Relaxed crystal structures

Mn2Pt2Si (I4/mmm), relaxed in r2SCAN:
{"group": "I4/mmm", "cell": {"a": 3.228, "c": 13.856}, "sites": [["Si", "2a", 0, 0, 0], ["Pt", "4e", 0, 0, 0.4016], ["Mn", "4e", 0, 0, 0.2017]]}
